Relaxed surfaces of Zn2TeSe (P-4m2)

Miller indices refer to the conventional cell with roughly a = 4.1 Å, c = 5.9 Å. A slab's termination, or an adsorbate's site, needn't be the most stable one. Unless it was free, the lattice is the bulk crystal's, which may come from another functional.

A (112) slab (7 Se, 7 Te and 14 Zn atoms), relaxed in r2SCAN+rVV10:
28
Lattice="5.872 0 0 0 8.2868 0 0 0 26.8439" pbc="T T F"
Te 0.068 4.185 6.901
Se 0.032 8.183 7.158
Zn 4.876 1.983 7.676
Zn 4.656 6.236 7.773
Zn 1.323 4.196 9.199
Zn 1.405 8.171 9.169
Te 2.855 2.063 9.262
Se 2.841 6.163 9.337
Se 5.807 4.095 11.295
Zn 4.353 6.098 11.313
Zn 4.307 2.113 11.433
Te 5.814 8.263 11.359
Zn 1.379 4.018 13.311
Se 2.854 2.028 13.422
Te 2.851 6.171 13.422
Zn 1.379 0.037 13.533
Zn 4.307 1.942 15.411
Te 5.814 4.079 15.485
Zn 4.353 6.244 15.531
Se 5.807 8.247 15.549
Se 2.841 6.18 17.507
Te 2.855 1.992 17.582
Zn 1.323 8.146 17.645
Zn 1.405 4.171 17.675
Zn 4.656 6.106 19.071
Zn 4.876 2.073 19.168
Se 0.032 4.159 19.686
Te 0.068 8.157 19.943

A (100) slab (4 Se, 4 Te and 8 Zn atoms), relaxed in r2SCAN+rVV10 with the first 8 atoms held:
16
Lattice="4.1522 0 0 0 5.8472 0 0 0 28.7925" pbc="T T F"
Te 0 0 11.282
Zn 2.076 1.57 11.282
Se 2.076 2.924 13.358
Zn 0 4.277 13.358
Te 0 0 15.434
Zn 2.076 1.57 15.434
Se 2.076 2.924 17.51
Zn 0 4.277 17.51
Te 0 5.76 6.876
Zn 2.076 1.139 7.733
Zn 0 4.363 9.087
Se 2.076 2.979 9.269
Te 0 0.008 19.602
Zn 2.076 1.592 19.611
Zn 0 3.87 21.229
Se 2.076 2.778 21.74

A (110) slab (5 Se, 5 Te and 10 Zn atoms), relaxed in r2SCAN+rVV10:
20
Lattice="5.8472 0 0 0 5.872 0 0 0 28.9401" pbc="T T F"
Te 5.661 2.736 8.365
Zn 1.448 4.533 8.438
Se 3.107 0.165 8.686
Zn 1.533 1.533 10.048
Zn 4.311 4.318 10.047
Te 0.014 5.844 11.518
Se 2.91 2.938 11.554
Zn 4.271 1.439 12.982
Zn 1.571 4.405 13.022
Te 0 2.906 14.47
Se 2.924 5.869 14.47
Zn 4.276 4.405 15.918
Zn 1.576 1.439 15.958
Se 2.937 2.938 17.386
Te 5.834 5.844 17.422
Zn 4.314 1.533 18.892
Zn 1.536 4.318 18.893
Se 2.74 0.165 20.255
Zn 4.399 4.533 20.502
Te 0.186 2.736 20.575
